Relaxed surfaces of WN2Zn (P63mc)

Miller indices refer to the conventional cell with roughly a = 2.9 Å, c = 10.9 Å. A slab's termination, or an adsorbate's site, needn't be the most stable one. Unless it was free, the lattice is the bulk crystal's, which may come from another functional.

A (10-13) slab (40 N, 20 W and 20 Zn atoms), relaxed in r2SCAN with the first 32 atoms held:
80
Lattice="5.8523 0 0 1.4631 13.6428 0 0 0 25.261" pbc="T T F"
Zn 2.926 13.34 10.862
Zn 5.852 13.34 10.862
W 1.463 3.211 11.186
W 4.389 3.211 11.186
N 2.926 4.79 11.228
N 5.852 4.79 11.228
Zn 1.463 6.283 11.213
Zn 4.389 6.283 11.213
N 2.926 11.376 11.578
N 5.852 11.376 11.578
N 1.463 1.261 11.912
N 4.389 1.261 11.912
W 2.926 9.326 12.238
W 5.852 9.326 12.238
N 1.463 7.847 12.262
N 4.389 7.847 12.262
Zn 1.463 11.928 12.966
Zn 4.389 11.928 12.966
W 2.926 1.799 13.29
W 5.852 1.799 13.29
N 1.463 3.377 13.332
N 4.389 3.377 13.332
Zn 2.926 4.871 13.317
Zn 5.852 4.871 13.317
N 1.463 9.963 13.683
N 4.389 9.963 13.683
N 1.463 13.492 14.016
N 4.389 13.492 14.016
W 1.463 7.914 14.342
W 4.389 7.914 14.342
N 2.926 6.435 14.366
N 5.852 6.435 14.366
N 1.461 0.421 7.503
N 1.463 4.209 7.806
N 4.389 4.104 7.876
N 1.447 11.017 7.974
N 4.406 11.017 7.975
W 5.852 12.249 8.212
W 2.926 12.356 8.205
Zn 3.103 1.347 8.306
Zn 5.675 1.35 8.305
W 2.908 4.598 8.957
W 5.87 4.6 8.957
N 1.462 6.304 9.219
N 4.391 6.273 9.192
Zn 2.933 7.615 9.169
Zn 5.846 7.624 9.169
N 1.465 12.793 9.632
N 4.387 12.795 9.632
N 2.936 2.703 9.79
N 5.842 2.704 9.79
N 2.928 9.281 10.108
N 5.851 9.293 10.1
W 1.478 10.735 10.127
W 4.374 10.737 10.127
Zn 5.852 10.342 15.216
Zn 2.882 10.37 15.194
W 4.385 0.325 15.381
W 1.462 0.417 15.368
N 2.972 1.863 15.422
N 5.8 1.861 15.426
Zn 4.386 3.383 15.505
N 5.862 8.451 15.737
N 2.929 8.471 15.759
N 2.894 12.039 16.071
N 5.868 12.007 16.083
N 4.383 5.12 16.271
W 2.998 6.504 16.438
W 5.773 6.525 16.445
N 1.457 5.738 17.344
W 1.489 12.623 17.403
W 4.352 12.585 17.39
N 1.471 0.397 17.54
N 4.368 0.416 17.514
Zn 2.92 2.006 17.577
Zn 5.804 2.009 17.583
N 4.378 7.221 17.648
Zn 4.264 9.157 17.563
Zn 1.43 3.932 17.936
Zn 5.866 10.741 18.556
